Crystal record: Hf2TiGe2 (C2/m)

Hf2TiGe2 was derived from Hf2NiSi2 (C2/m; itself a constructed crystal) by replacing Ni by Ti, then replacing Si by Ge.

Structure relaxed by r2SCAN in our DFT code. Relaxed separately: the hybrid HSE06 (our DFT code), PBEsol (our DFT code) and the machine-learned potential MACE-MPA-0.

Computing times, on virtual CPUs of a shared AMD EPYC server
Method | k-points | One run
r2SCAN (our DFT code) | 10×10×4 | 1.8 min on 2 CPUs
PBEsol (our DFT code) | 10×10×4 | 2 min on 1 CPU
TM (VASP) | 10×10×4 | not given
HSE06 (our DFT code) | 10×10×4 | 69 s on 16 CPUs
MACE-MPA-0 | n/a | under 1 s on 1 CPU
One run is the wall time to compute the 10-atom cell from scratch, at fixed geometry with those k-points, plus any analysis of its bands, orbitals and charges, which differs between methods.

HSE06 tends to make a metal's bands too wide and its moments too large, so a GGA is often nearer to measurement. The density of states is a broadened average over interpolated bands, and can be 20% or more from the value at the Fermi level itself. The k-mesh alone can make changes of about 3% in the density of states, so its trend here is hardly resolved.

The crystal is monoclinic (C2/m). Its primitive cell in POSCAR format:
Hf2TiGe2
1.0
-1.9017 -5.5102 0.0923
1.9017 -5.5102 0.0923
0 4.8232 8.5902
Ge Ti Hf
4 2 4
Direct
0.3745 0.3745 0.9328
0.6255 0.6255 0.0672
0.478 0.478 0.6147
0.522 0.522 0.3853
0.2851 0.2851 0.1314
0.7149 0.7149 0.8686
0.0153 0.0153 0.1845
0.9847 0.9847 0.8155
0.1969 0.1969 0.6061
0.8031 0.8031 0.3939

Property | Method and value
Formation energy (eV/atom) | r2SCAN gives −0.615, HSE06 gives −0.638, PBEsol gives −0.629, MACE-MPA-0 gives −0.589
Volume per atom (Å³) | r2SCAN gives 18.17, HSE06 gives 18.21, PBEsol gives 17.80, MACE-MPA-0 gives 18.15
Bulk modulus (GPa) | MACE-MPA-0 gives 136
Density of states within 0.4 eV of E_F (states/eV per atom) | r2SCAN gives 0.61, HSE06 gives 0.45, PBEsol gives 0.68

It has no band gap in r2SCAN, and the states at the Fermi level are mainly Hf d and Ti d. It has none in HSE06 either.

At 0 K, MACE-MPA-0 finds no imaginary vibration in a supercell of 40 atoms.